Relaxed point defects in Mg2AgInS4 (Pmn21)

Each is one defect in a periodic cell, named by the atoms that it adds and removes. Nearby atoms may have rearranged, and its site needn't be the most stable one. Unless it was free, the lattice is the bulk crystal's, which may come from another functional.

One S vacancy (Ag6In6Mg12S23, charge +2), loosely relaxed in r2SCAN:
47
Lattice="0 6.9714 -6.6226 8.1986 0 -6.6226 -8.1986 -6.9714 -6.6226" pbc="T T T"
S 0.058 1.253 -17.45
Ag 0.03 -1.154 -16.627
S -0.136 -1.199 -14.055
S -4.101 -1.28 -14.015
In -0.087 -5.873 -13.299
Mg -2.108 -2.481 -13.289
Mg 1.982 -2.16 -13.294
Ag -3.806 1.134 -13.285
Mg 6.158 4.695 -13.169
Ag 4.545 0.852 -13.052
In -0.735 0.857 -12.964
Mg 2.189 -4.653 -11.161
S 2.052 -2.271 -10.852
S -6.088 -2.399 -10.75
S -2.055 -2.362 -10.848
S -3.958 1.15 -10.709
S 4.079 1.17 -10.655
S -0.051 1.296 -10.708
S 2.095 4.629 -10.725
S 6.101 4.608 -10.744
S -4.094 -5.826 -10.618
Mg -1.998 -4.674 -10.072
In -4.069 -1.224 -10.005
In 4.079 -1.197 -9.963
Mg 2.055 2.323 -9.953
Mg 6.148 2.298 -9.955
Ag -0.034 -1.162 -9.855
In 4.126 5.764 -9.861
Mg -6.094 -4.659 -9.806
Mg -2.052 2.411 -9.842
S -1.888 -4.453 -7.618
S 4.112 -1.362 -7.495
S -4.124 -1.286 -7.53
S 6.118 2.231 -7.511
S 2.039 2.344 -7.503
S -2.019 2.422 -7.422
S 0.013 5.734 -7.367
S -6.158 -4.611 -7.255
S -0.031 -1.062 -7.324
Mg -2.061 -2.229 -6.596
In 0.007 1.316 -6.58
Mg 2.046 4.613 -6.585
Ag 4.018 1.018 -6.546
Mg 2.056 -1.683 -6.378
S -2.107 -2.329 -4.178
S 0.05 1.32 -4.099
Ag -0.026 -1.109 -3.299

One S vacancy (Ag6In6Mg12S23, charge -2), relaxed in r2SCAN:
47
Lattice="0 6.9714 -6.6226 8.1986 0 -6.6226 -8.1986 -6.9714 -6.6226" pbc="T T T"
S 0.107 1.292 -17.36
Ag 0.015 -1.142 -16.435
Mg 2.179 2.318 -16.397
S -4.059 -1.304 -14.069
S -1.77 2.285 -14.052
S 0.029 -1.262 -13.902
Ag 3.019 1.948 -13.704
Mg 2.088 -2.402 -13.274
Ag -3.904 1.168 -13.275
Mg 6.029 4.642 -13.312
In 0.067 -5.815 -13.238
Mg -2.011 -2.374 -13.25
In 0.454 1.21 -13.135
S -6.092 -2.381 -10.776
S -2.09 -2.423 -10.79
S 2.146 -2.418 -10.789
S 4.048 1.204 -10.816
S 2.13 4.605 -10.832
S 6.132 4.628 -10.83
S -4.109 1.078 -10.703
S -4.032 -5.812 -10.564
S -0.048 1.294 -10.538
Mg -6.198 -4.717 -10.008
In 4.106 -1.116 -9.994
Mg 6.157 2.269 -10.05
In -4.076 -1.261 -9.875
Ag 0.034 -1.19 -9.886
Mg 2.072 2.321 -9.861
In 4.124 5.735 -9.927
Mg -1.959 -4.686 -9.841
Mg -2.154 2.31 -9.802
S -6.115 -4.704 -7.521
S 4.111 -1.051 -7.502
S 6.3 2.324 -7.549
S 2.135 2.395 -7.456
S -4.069 -1.283 -7.415
S -2.767 2.407 -7.439
S 0.114 -1.389 -7.338
S -0.013 5.748 -7.341
In -0.23 1.234 -7.047
Mg 2.214 -2.373 -6.701
Mg -1.983 -2.395 -6.63
Mg 2.071 4.626 -6.617
Ag 4.182 1.296 -6.472
S -0.014 1.288 -4.303
S -2.109 -2.38 -4.154
Ag 0.012 -1.062 -3.338

One S vacancy (Ag6In6Mg12S23, charge +1, atomic moments summing to 0.6 μB), relaxed in r2SCAN:
47
Lattice="0 6.9714 -6.6226 8.1986 0 -6.6226 -8.1986 -6.9714 -6.6226" pbc="T T T"
S 0.024 1.262 -17.485
Ag 0.043 -1.135 -16.644
S -0.057 -1.283 -14.125
S -4.102 -1.294 -14.035
In -0.105 -5.852 -13.323
Mg -2.049 -2.459 -13.334
Mg 2 -2.168 -13.32
Ag -3.876 1.193 -13.293
Mg 6.154 4.699 -13.189
Ag 4.544 0.849 -13.047
In -1.107 0.551 -12.733
Mg 2.157 -4.646 -11.147
S -2.048 -2.369 -10.868
S 2.036 -2.26 -10.864
S -6.052 -2.378 -10.761
S 6.095 4.621 -10.771
S 2.11 4.65 -10.721
S -4.075 -5.803 -10.617
S -3.998 1.202 -10.624
S 4.097 1.177 -10.645
S 0.028 1.393 -10.646
Mg -1.988 -4.646 -9.981
In -4.034 -1.192 -10.008
In 4.067 -1.201 -9.982
Mg 6.166 2.314 -9.974
Ag -0.061 -1.055 -9.917
Mg 2.089 2.347 -9.903
In 4.135 5.792 -9.863
Mg -6.081 -4.637 -9.821
Mg -2.001 2.411 -9.845
S -1.817 -4.478 -7.597
S 4.087 -1.387 -7.505
S -4.093 -1.292 -7.529
S 6.092 2.229 -7.534
S 2.077 2.354 -7.453
S -2.014 2.423 -7.414
S 0.01 5.742 -7.376
S -6.166 -4.627 -7.275
S -0.031 -1.065 -7.341
Mg -2.043 -2.306 -6.629
In 0.022 1.307 -6.608
Mg 2.056 4.633 -6.585
Ag 4.04 0.975 -6.529
Mg 2.028 -1.755 -6.395
S -2.113 -2.318 -4.187
S 0.064 1.332 -4.111
Ag -0.034 -1.104 -3.315

One S vacancy (Ag6In6Mg12S23, charge -1, atomic moments summing to 0.5 μB), loosely relaxed in r2SCAN:
47
Lattice="0 6.9714 -6.6226 8.1986 0 -6.6226 -8.1986 -6.9714 -6.6226" pbc="T T T"
S 0.083 1.287 -17.342
Ag 0.005 -1.167 -16.444
Mg 2.158 2.343 -16.413
S -4.097 -1.327 -14.093
S 0.011 -1.269 -13.918
Ag 3.18 1.883 -13.763
Mg 2.072 -2.375 -13.262
Ag -3.902 1.166 -13.284
Mg 6.114 4.61 -13.299
In 0.042 -5.784 -13.211
Mg -2.033 -2.352 -13.241
In 0.464 1.214 -13.244
S 2.114 4.598 -10.861
S -6.096 -2.384 -10.781
S -2.1 -2.403 -10.785
S 2.113 -2.385 -10.78
S 4.047 1.217 -10.805
S 6.121 4.613 -10.826
S -4.115 1.107 -10.696
S -0.042 1.287 -10.658
S -4.056 -5.813 -10.619
Mg -6.151 -4.684 -9.952
In 4.094 -1.116 -10.001
Mg 6.11 2.295 -9.986
In 4.107 5.744 -9.951
Mg -1.988 -4.672 -9.863
In -4.085 -1.238 -9.878
Ag 0.008 -1.132 -9.911
Mg -2.103 2.301 -9.898
Mg 2.023 2.308 -9.921
S -6.132 -4.689 -7.491
S 4.144 -1.153 -7.5
S 6.231 2.321 -7.505
S 1.949 2.362 -7.465
S -1.791 -4.638 -7.447
S -4.104 -1.21 -7.416
S -2.23 2.255 -7.417
S 0.067 -1.243 -7.326
S -0.005 5.786 -7.338
Mg 2.182 -2.415 -6.736
In -0.101 1.16 -6.692
Mg -2.04 -2.353 -6.643
Ag 4.077 1.24 -6.559
Mg 2.04 4.643 -6.606
S -2.111 -2.365 -4.167
S -0.014 1.281 -4.186
Ag 0.014 -1.142 -3.312

One Mg vacancy (Ag6In6Mg11S24, charge -2), relaxed in r2SCAN:
47
Lattice="0 6.9714 -6.6226 8.1986 0 -6.6226 -8.1986 -6.9714 -6.6226" pbc="T T T"
S 0.022 1.321 -17.366
Ag 0.014 -1.059 -16.547
S -4.09 -1.289 -14.098
S 1.993 2.352 -14.147
S 0.006 -1.172 -13.959
In 0.066 1.226 -13.267
Mg 6.149 4.649 -13.286
Mg -2.028 -2.312 -13.229
Mg 2.056 -2.334 -13.191
Ag 3.989 1.153 -13.228
In 0.001 -5.758 -13.134
Ag -4.114 1.15 -13.119
S -6.083 -2.36 -10.805
S -2.112 -2.366 -10.789
S 2.098 -2.425 -10.794
S -0.019 1.29 -10.759
S 2.106 4.628 -10.815
S 6.113 4.61 -10.822
S -4.095 -5.803 -10.661
S -4.144 1.195 -10.619
S 4.127 1.166 -10.636
Mg -1.998 -4.672 -9.95
Ag 0.077 -1.185 -9.969
In 4.019 -1.25 -9.996
In -4.086 -1.104 -9.952
Mg -2.117 2.284 -9.981
Mg 2.053 2.313 -9.994
In 4.116 5.775 -9.952
Mg -6.135 -4.633 -9.931
Mg 6.16 2.321 -9.941
S -6.212 -4.626 -7.505
S -2.012 -4.647 -7.485
S -4.089 -1.31 -7.46
S 4.102 -1.277 -7.48
S -2.018 2.345 -7.493
S 1.996 2.372 -7.517
S 6.212 2.369 -7.499
S 0.003 5.818 -7.351
S 0.002 -1.172 -7.349
Mg 2.056 -2.395 -6.677
In -0.011 1.192 -6.663
Mg -2.05 -2.353 -6.64
Ag 4.102 1.155 -6.615
Mg 2.047 4.663 -6.624
S -2.09 -2.353 -4.18
S 0.014 1.299 -4.177
Ag -0.007 -1.14 -3.295

One In vacancy (Ag6In5Mg12S24, charge -3), relaxed in r2SCAN:
47
Lattice="0 6.9714 -6.6226 8.1986 0 -6.6226 -8.1986 -6.9714 -6.6226" pbc="T T T"
S -0.017 1.278 -17.227
Ag 0.004 -1.127 -16.6
Mg 1.979 2.292 -16.6
S -4.084 -1.272 -14.061
S 2.034 2.401 -14.104
S -0.007 -1.179 -13.943
In -0.016 1.202 -13.4
Mg -2.056 -2.45 -13.291
Mg 2.035 -2.432 -13.302
Ag -4.298 1.225 -13.265
Mg 6.258 4.699 -13.292
Ag 4.104 1.166 -13.204
S 0.01 1.317 -10.855
S -6.09 -2.417 -10.829
S -2.118 -2.351 -10.789
S 2.12 -2.342 -10.803
S 2.11 4.627 -10.804
S 6.075 4.563 -10.826
S -4.119 -5.819 -10.654
S 4.121 1.169 -10.653
S -4.097 1.17 -10.648
Mg -2.017 -4.691 -9.954
In -4.139 -1.21 -9.963
Ag -0.007 -1.126 -9.96
Mg -2.042 2.327 -9.992
Mg 2.057 2.329 -9.963
In 4.107 -1.192 -9.922
In 4.14 5.777 -9.909
Mg -6.154 -4.671 -9.808
Mg 6.179 2.327 -9.795
S -6.313 -4.616 -7.475
S -2.062 -4.588 -7.456
S 4.112 -1.291 -7.456
S -4.118 -1.249 -7.466
S 2.031 2.32 -7.518
S 6.284 2.329 -7.464
S -2.018 2.354 -7.537
S -0.002 -1.144 -7.362
S 0.019 5.811 -7.273
Mg -2.066 -2.295 -6.657
Mg 1.979 4.676 -6.69
Mg 2.055 -2.29 -6.623
Ag 4.243 1.241 -6.622
In 0.001 1.25 -6.628
S -2.088 -2.333 -4.205
S -0.008 1.271 -4.181
Ag 0.009 -1.149 -3.106

One In vacancy (Ag6In5Mg12S24, charge -2, atomic moments summing to 0.7 μB), relaxed in r2SCAN:
47
Lattice="0 6.9714 -6.6226 8.1986 0 -6.6226 -8.1986 -6.9714 -6.6226" pbc="T T T"
S -0.038 1.296 -17.271
Ag 0.006 -1.093 -16.623
Mg 1.97 2.295 -16.588
S -4.072 -1.281 -14.066
S 2.027 2.392 -14.097
S 0.009 -1.166 -13.981
In -0.022 1.212 -13.368
Mg -2.013 -2.388 -13.254
Mg 2.033 -2.431 -13.3
Ag -4.33 1.21 -13.269
Mg 6.242 4.668 -13.281
Ag 4.108 1.159 -13.197
S -6.096 -2.403 -10.812
S 2.116 -2.352 -10.811
S -2.116 -2.347 -10.778
S 0.011 1.312 -10.839
S 2.111 4.629 -10.798
S 6.091 4.564 -10.812
S -4.117 -5.816 -10.652
S -4.111 1.177 -10.658
S 4.132 1.168 -10.634
In -4.136 -1.196 -9.952
Ag 0.006 -1.126 -9.958
Mg -2.047 2.325 -9.989
Mg 2.065 2.33 -9.967
Mg -2.029 -4.677 -9.931
In 4.104 -1.204 -9.926
In 4.139 5.77 -9.922
Mg -6.155 -4.67 -9.828
Mg 6.202 2.306 -9.842
S -6.378 -4.647 -7.475
S -4.122 -1.263 -7.461
S -2.01 2.335 -7.532
S 2.065 2.341 -7.505
S 6.268 2.345 -7.455
S -2.092 -4.599 -7.441
S 4.119 -1.287 -7.45
S 0.006 -1.148 -7.365
S 0.013 5.774 -7.316
Mg 1.998 4.689 -6.661
Mg -2.062 -2.292 -6.649
Mg 2.058 -2.297 -6.621
In 0.015 1.237 -6.642
Ag 4.226 1.233 -6.629
S -2.084 -2.334 -4.196
S 0.011 1.266 -4.188
Ag 0.012 -1.129 -3.147

One interstitial S atom (Ag6In6Mg12S25, charge -2), loosely relaxed in r2SCAN:
49
Lattice="0 6.9714 -6.6226 8.1986 0 -6.6226 -8.1986 -6.9714 -6.6226" pbc="T T T"
Ag -0.073 -1.089 -16.597
Mg 2.236 2.433 -16.467
S 4.096 3.498 -15.126
S -4.158 -1.354 -14.213
S -0.124 -1.182 -14.027
S 1.721 2.124 -14.013
Mg 5.88 4.562 -13.496
Ag -4.194 1.047 -13.367
In -0.02 -5.789 -13.281
Mg -2.117 -2.352 -13.31
Mg 1.993 -2.247 -13.325
Ag 4.065 1.14 -13.265
In -0.257 1.129 -13.115
S 2.161 4.547 -10.976
S 6.111 4.584 -10.972
S -6.151 -2.376 -10.854
S -2.101 -2.391 -10.862
S 2.042 -2.267 -10.928
S 0.097 -5.629 -10.805
S -4.106 1.051 -10.843
S 4.093 1.111 -10.695
S -0.171 1.321 -10.66
S -4.045 -5.772 -10.562
Mg 6.174 2.27 -10.135
In 4.119 5.726 -10.09
In -4.119 -1.232 -10.015
Mg 2.032 2.275 -10.045
Mg -1.959 -4.656 -9.938
Mg -6.12 -4.639 -9.931
Ag -0.007 -1.132 -9.922
In 4.109 -1.267 -9.778
Mg -2.259 2.425 -9.785
S 6.297 2.423 -7.658
S -4.089 -1.313 -7.551
S 2.05 2.415 -7.58
S -6.231 -4.572 -7.507
S -2.128 -4.598 -7.511
S 0.195 -1.333 -7.379
S -0.098 5.785 -7.373
S -1.734 2.129 -7.323
S 4.122 -0.665 -7.239
Mg 2.385 -2.465 -6.874
Mg -1.977 -2.288 -6.695
Mg 1.956 4.66 -6.695
In 0.262 1.007 -6.608
Ag 4.205 1.683 -6.431
S -2.034 -2.282 -4.291
S 0.114 1.197 -4.125
Ag 0.101 -1.282 -3.31

One interstitial S atom (Ag6In6Mg12S25, charge -1, atomic moments summing to 0.7 μB), relaxed in r2SCAN:
49
Lattice="0 6.9714 -6.6226 8.1986 0 -6.6226 -8.1986 -6.9714 -6.6226" pbc="T T T"
Ag -0.047 -1.092 -16.599
Mg 2.168 2.443 -16.456
S 4.101 3.589 -14.932
S -4.149 -1.355 -14.161
S -0.106 -1.218 -14.028
S 1.686 2.132 -14.033
Ag 4.089 1.291 -13.417
Mg 5.969 4.596 -13.441
In 0.015 -5.79 -13.282
Mg -2.1 -2.38 -13.302
Mg 2.018 -2.268 -13.327
Ag -4.19 1.043 -13.268
In -0.28 1.082 -13.13
S -2.118 -2.394 -10.854
S 2.051 -2.281 -10.905
S 2.147 4.562 -10.946
S 6.104 4.601 -10.948
S 0.082 -5.634 -10.81
S -6.13 -2.38 -10.844
S 4.099 1.164 -10.801
S -4.107 1.126 -10.735
S -0.162 1.311 -10.682
S -4.048 -5.817 -10.622
Mg 2.03 2.268 -10.069
Mg 6.184 2.276 -10.142
In -4.117 -1.211 -9.992
In 4.113 5.708 -10.025
Mg -6.104 -4.654 -9.939
Mg -1.983 -4.672 -9.944
In 4.102 -1.198 -9.95
Ag -0.032 -1.135 -9.931
Mg -2.21 2.449 -9.768
S 6.293 2.378 -7.656
S 2.064 2.36 -7.59
S -6.196 -4.589 -7.51
S -2.146 -4.628 -7.511
S -4.086 -1.266 -7.523
S 0.148 -1.342 -7.385
S 4.106 -0.712 -7.414
S -0.067 5.783 -7.366
S -1.688 2.17 -7.344
Mg 2.28 -2.469 -6.813
Mg -2.012 -2.321 -6.696
Mg 1.969 4.622 -6.68
In 0.263 0.979 -6.601
Ag 4.204 1.603 -6.478
S -2.054 -2.295 -4.272
S 0.115 1.196 -4.134
Ag 0.079 -1.26 -3.296

One interstitial Ag atom (Ag7In6Mg12S24, charge +1), loosely relaxed in r2SCAN:
49
Lattice="0 6.9714 -6.6226 8.1986 0 -6.6226 -8.1986 -6.9714 -6.6226" pbc="T T T"
Ag -0.014 -1.117 -16.567
Mg 2.02 2.321 -16.528
S -4.12 -1.329 -14.099
S 1.998 2.372 -14.1
S -0.103 -1.081 -14.002
Mg 1.904 -2.206 -13.338
Ag -4.139 1.018 -13.297
In -0.028 -5.756 -13.239
Mg -2.072 -2.326 -13.246
Ag 4.08 1.125 -13.248
In -0.03 1.262 -13.238
Mg 6.166 4.658 -13.242
S -0.013 -5.657 -10.766
S -2.087 -2.36 -10.798
S -6.123 -2.347 -10.779
S 2.126 -2.329 -10.827
S 0.015 1.312 -10.771
S 2.099 4.626 -10.811
S 6.1 4.64 -10.802
S 4.113 1.219 -10.685
S -4.109 -5.79 -10.633
S -4.085 1.162 -10.604
In 4.096 5.786 -9.954
Mg -6.153 -4.644 -9.925
Mg -2.07 -4.65 -9.932
In -4.1 -1.24 -9.943
Ag -0.053 -1.096 -9.933
In 4.121 -1.087 -9.889
Mg -2.005 2.328 -9.884
Mg 2.067 2.35 -9.934
Mg 6.159 2.359 -9.941
S -6.214 -4.565 -7.46
S -2.035 -4.54 -7.465
S -4.099 -1.319 -7.452
S -2.002 2.357 -7.458
S 2.033 2.392 -7.49
S 6.185 2.368 -7.492
S 4.134 -1.254 -7.446
S 0.117 -1.093 -7.395
S -0.004 5.828 -7.341
Mg -1.899 -2.187 -6.712
Mg 2.098 -2.31 -6.625
Ag 4.093 1.165 -6.567
In 0.04 1.256 -6.617
Mg 2.022 4.663 -6.61
Ag -4.082 -3.532 -5.438
S -2.085 -2.325 -4.202
S -0.003 1.301 -4.147
Ag 0.093 -1.085 -3.254

One interstitial Mg atom (Ag6In6Mg13S24, charge +2), relaxed in r2SCAN:
49
Lattice="0 6.9714 -6.6226 8.1986 0 -6.6226 -8.1986 -6.9714 -6.6226" pbc="T T T"
Ag -0.051 -1.103 -16.583
Mg 1.98 2.315 -16.491
S -4.138 -1.41 -14.1
S 1.97 2.373 -14.079
S -0.208 -0.997 -14.016
Mg 1.798 -2.099 -13.436
Ag -4.162 0.871 -13.263
In 0 -5.753 -13.198
Mg -2.087 -2.346 -13.209
Ag 4.065 1.136 -13.225
In -0.075 1.323 -13.186
Mg 6.183 4.664 -13.232
S 2.265 -2.425 -10.965
S -2.074 -2.339 -10.751
S 2.065 4.616 -10.801
S 6.088 4.632 -10.801
S -0.044 -5.635 -10.73
S -6.134 -2.325 -10.732
S 4.117 1.215 -10.677
S 0.03 1.287 -10.734
S -4.121 -5.803 -10.61
S -4.091 1.237 -10.648
In -4.101 -1.212 -9.955
Ag 0.087 -1.17 -10.026
In 4.077 5.762 -9.955
Mg -6.144 -4.645 -9.893
Mg -2.113 -4.643 -9.893
In 4.134 -1.081 -9.886
Mg 2.08 2.352 -9.9
Mg 6.168 2.356 -9.93
Mg -1.969 2.315 -9.838
S 4.156 -1.253 -7.457
S 0.21 -1.057 -7.466
S 2.066 2.393 -7.457
S 6.236 2.369 -7.479
S -6.135 -4.512 -7.38
S -2.136 -4.476 -7.381
S -4.105 -1.344 -7.426
S -1.998 2.345 -7.429
S 0.004 5.846 -7.355
Mg -1.806 -2.076 -6.808
Mg 2.131 -2.306 -6.604
In 0.074 1.27 -6.6
Mg 1.992 4.653 -6.58
Ag 4.141 1.174 -6.55
Mg -4.082 -3.584 -5.662
S -2.215 -2.431 -4.342
S 0.006 1.285 -4.124
Ag 0.024 -1.121 -3.283

One interstitial Mg atom (Ag6In6Mg13S24, charge +1, atomic moments summing to 0.6 μB), relaxed in r2SCAN:
49
Lattice="0 6.9714 -6.6226 8.1986 0 -6.6226 -8.1986 -6.9714 -6.6226" pbc="T T T"
S -0.014 1.292 -17.342
Ag 0.004 -1.166 -16.594
Mg 2.009 2.334 -16.512
S -4.142 -1.392 -14.109
S 2.001 2.349 -14.083
S -0.213 -1.007 -14.033
Mg 1.765 -2.11 -13.353
Ag -4.157 0.925 -13.343
In -0.004 -5.758 -13.188
Mg -2.093 -2.355 -13.206
Ag 4.068 1.037 -13.248
In -0.066 1.312 -13.203
Mg 6.185 4.646 -13.243
S 2.196 -2.36 -10.876
S -6.164 -2.419 -10.787
S -2.054 -2.401 -10.792
S -4.08 1.462 -10.796
S 2.072 4.62 -10.818
S 6.089 4.621 -10.811
S 4.12 1.231 -10.676
S 0.018 1.31 -10.744
S -4.112 -5.812 -10.594
Ag -0.003 -1.156 -10.031
In 4.086 5.752 -9.958
Mg -6.162 -4.658 -9.895
Mg -2.076 -4.645 -9.904
In -4.121 -1.145 -9.912
In 4.13 -1.068 -9.891
Mg -1.992 2.353 -9.865
Mg 2.073 2.353 -9.928
Mg 6.176 2.351 -9.935
S 4.162 -1.251 -7.453
S 0.213 -1.057 -7.464
S 2.061 2.383 -7.489
S 6.222 2.353 -7.487
S -6.19 -4.501 -7.392
S -2.083 -4.46 -7.399
S -2.01 2.324 -7.439
S 0.003 5.839 -7.352
S -4.111 -1.477 -7.214
Mg -1.786 -2.08 -6.751
Mg 2.138 -2.321 -6.627
In 0.072 1.27 -6.607
Mg 1.995 4.638 -6.582
Ag 4.128 1.177 -6.531
Mg -4.08 -3.49 -5.619
S -2.139 -2.349 -4.268
S -0.003 1.258 -4.135
Ag 0.023 -1.139 -3.271

One interstitial In atom (Ag6In7Mg12S24, charge +3), relaxed in r2SCAN:
49
Lattice="0 6.9714 -6.6226 8.1986 0 -6.6226 -8.1986 -6.9714 -6.6226" pbc="T T T"
S -0.06 1.283 -17.351
Ag -0.086 -1.157 -16.599
Mg 1.947 2.239 -16.455
S -4.178 -1.387 -14.088
S 1.981 2.314 -14.059
S -0.278 -1.013 -14.041
Mg 1.712 -2.105 -13.462
Ag -4.161 0.934 -13.414
In -0.091 -5.809 -13.185
Mg -2.135 -2.376 -13.229
Ag 4.068 1.069 -13.22
In -0.064 1.275 -13.175
Mg 6.15 4.585 -13.216
S 2.197 -2.457 -10.949
S -2.096 -2.396 -10.773
S 2.066 4.548 -10.798
S 6.066 4.572 -10.79
S -6.182 -2.37 -10.741
S 4.092 1.161 -10.684
S 0.016 1.258 -10.732
S -4.151 -5.85 -10.598
S -4.114 1.178 -10.617
In -4.134 -1.304 -10
In 4.068 5.712 -9.96
Mg -6.177 -4.687 -9.929
Mg -2.133 -4.703 -9.941
Ag -0.08 -1.135 -9.947
Mg 2.07 2.299 -9.885
Mg 6.136 2.301 -9.925
In 4.092 -1.097 -9.837
Mg -1.982 2.248 -9.813
S 0.236 -1.093 -7.45
S 6.18 2.337 -7.478
S 2.066 2.368 -7.453
S -6.234 -4.534 -7.403
S -2.088 -4.483 -7.427
S -4.14 -1.404 -7.436
S 4.145 -1.293 -7.431
S -2.014 2.273 -7.418
S -0.044 5.796 -7.326
Mg -1.797 -2.073 -6.822
Mg 2.136 -2.368 -6.591
In 0.083 1.239 -6.603
Mg 1.962 4.624 -6.585
Ag 4.111 1.133 -6.527
In -4.139 -3.613 -5.682
S -2.267 -2.484 -4.35
S -0.026 1.253 -4.135
Ag 0.285 -1.015 -3.164

One interstitial In atom (Ag6In7Mg12S24, charge +1), loosely relaxed in r2SCAN:
49
Lattice="0 6.9714 -6.6226 8.1986 0 -6.6226 -8.1986 -6.9714 -6.6226" pbc="T T T"
S 0.017 1.305 -17.388
Ag 0.006 -1.125 -16.574
Mg 2.008 2.352 -16.493
S -4.115 -1.438 -14.133
S 2.027 2.385 -14.075
S -0.116 -1.069 -14.011
Ag -4.135 0.9 -13.496
Mg 1.869 -2.171 -13.307
In -0.033 -5.777 -13.233
Mg -2.055 -2.349 -13.237
Ag 4.098 1.121 -13.227
In -0.002 1.271 -13.239
Mg 6.168 4.663 -13.24
S -6.122 -2.377 -10.777
S -2.089 -2.357 -10.799
S -0.001 1.352 -10.776
S 2.085 4.64 -10.814
S 6.121 4.626 -10.804
S 2.032 -2.251 -10.745
S 4.103 1.227 -10.672
S -4.096 -5.806 -10.611
S -4.095 1.146 -10.609
Mg -6.161 -4.667 -9.956
Mg -2.039 -4.651 -9.975
In 4.107 5.754 -9.982
In -4.111 -1.248 -9.931
In 4.111 -1.081 -9.874
Ag -0.094 -1.05 -9.935
Mg -2.003 2.366 -9.866
Mg 2.059 2.364 -9.936
Mg 6.153 2.351 -9.926
S -6.273 -4.558 -7.503
S -1.959 -4.526 -7.523
S 6.18 2.345 -7.476
S -2.009 2.367 -7.45
S 2.026 2.373 -7.493
S -4.104 -1.295 -7.447
S 4.134 -1.247 -7.431
S 0.11 -1.076 -7.393
S 0.015 5.812 -7.301
Mg -1.878 -2.148 -6.674
Mg 2.091 -2.287 -6.623
In 0.029 1.264 -6.613
Mg 2.022 4.628 -6.594
Ag 4.078 1.177 -6.54
In -4.091 -3.644 -5.58
S -0.016 1.307 -4.152
S -2.008 -2.235 -4.114
Ag 0.11 -1.05 -3.2

One interstitial In atom (Ag6In7Mg12S24, charge +2, atomic moments summing to 0.7 μB), loosely relaxed in r2SCAN:
49
Lattice="0 6.9714 -6.6226 8.1986 0 -6.6226 -8.1986 -6.9714 -6.6226" pbc="T T T"
S -0.039 1.273 -17.381
Ag -0.049 -1.158 -16.587
Mg 1.96 2.267 -16.475
S -4.16 -1.406 -14.102
S 2 2.328 -14.068
S -0.207 -1.063 -14.025
Ag -4.173 0.939 -13.485
Mg 1.773 -2.174 -13.387
In -0.09 -5.815 -13.224
Mg -2.115 -2.376 -13.23
Ag 4.068 1.061 -13.227
In -0.034 1.249 -13.205
Mg 6.151 4.604 -13.218
S -6.158 -2.384 -10.758
S -2.1 -2.389 -10.782
S 2.132 -2.379 -10.846
S 2.051 4.582 -10.799
S 6.074 4.591 -10.79
S 4.086 1.186 -10.68
S 0.003 1.273 -10.75
S -4.139 -5.839 -10.595
S -4.107 1.153 -10.596
Mg -2.096 -4.691 -9.955
Ag -0.043 -1.15 -9.973
In 4.064 5.721 -9.963
Mg -6.194 -4.692 -9.944
In -4.128 -1.288 -9.949
Mg 2.051 2.319 -9.907
Mg 6.135 2.316 -9.928
In 4.099 -1.084 -9.837
Mg -1.991 2.275 -9.821
S -6.295 -4.566 -7.465
S -2.007 -4.515 -7.474
S 6.15 2.327 -7.48
S 2.036 2.365 -7.469
S -4.125 -1.389 -7.422
S 4.132 -1.285 -7.419
S 0.183 -1.093 -7.439
S -2.023 2.297 -7.419
S -0.036 5.781 -7.339
Mg -1.819 -2.127 -6.759
Mg 2.106 -2.352 -6.6
In 0.053 1.237 -6.604
Mg 1.978 4.625 -6.589
Ag 4.075 1.136 -6.522
In -4.101 -3.641 -5.603
S -2.141 -2.376 -4.225
S -0.039 1.241 -4.14
Ag 0.058 -1.128 -3.24

S in place of one Ag atom (Ag5In6Mg12S25, charge +3), loosely relaxed in r2SCAN:
48
Lattice="0 6.9714 -6.6226 8.1986 0 -6.6226 -8.1986 -6.9714 -6.6226" pbc="T T T"
S 0.07 1.23 -17.405
Mg 2.091 2.29 -16.59
Ag 0.064 -1.19 -16.489
S -4.058 -1.344 -14.105
S 1.981 2.344 -14.148
S 0.026 -1.147 -13.917
Mg -1.988 -2.333 -13.352
In 0.032 -5.824 -13.263
Ag -4.194 1.048 -13.292
Mg 2.017 -2.359 -13.226
In 0.012 1.206 -13.202
Ag 4.031 1.222 -13.174
Mg 6.186 4.703 -13.233
S 2.087 4.674 -10.879
S -6.053 -2.385 -10.815
S 6.162 4.632 -10.785
S -4.06 -5.792 -10.66
S 2.159 -2.341 -10.746
S -4.072 1.163 -10.729
S 4.142 1.246 -10.654
S 0.003 1.426 -10.736
S -1.974 -2.322 -10.481
Mg -6.135 -4.702 -9.952
Mg 2.114 2.404 -9.952
In 4.129 5.774 -9.971
In 4.161 -1.076 -9.921
Mg 6.206 2.339 -9.924
Mg -2.1 2.386 -9.949
Mg -1.976 -4.907 -9.838
S -0.276 -1.302 -9.796
In -4.291 -1.062 -9.801
S -0.168 -1.242 -7.719
S -6.195 -4.618 -7.503
S 4.148 -1.226 -7.47
S 2.046 2.333 -7.505
S 6.232 2.337 -7.453
S -2.106 2.391 -7.508
S -2.043 -4.722 -7.436
S -4.167 -1.205 -7.377
S 0.034 5.776 -7.405
Mg -2.24 -2.458 -6.662
Mg 2.21 -2.395 -6.676
In -0.045 1.444 -6.676
Mg 2.075 4.658 -6.659
Ag 4.121 1.181 -6.582
S -2.118 -2.328 -4.245
S 0.01 1.226 -4.241
Ag -0.026 -1.183 -3.326
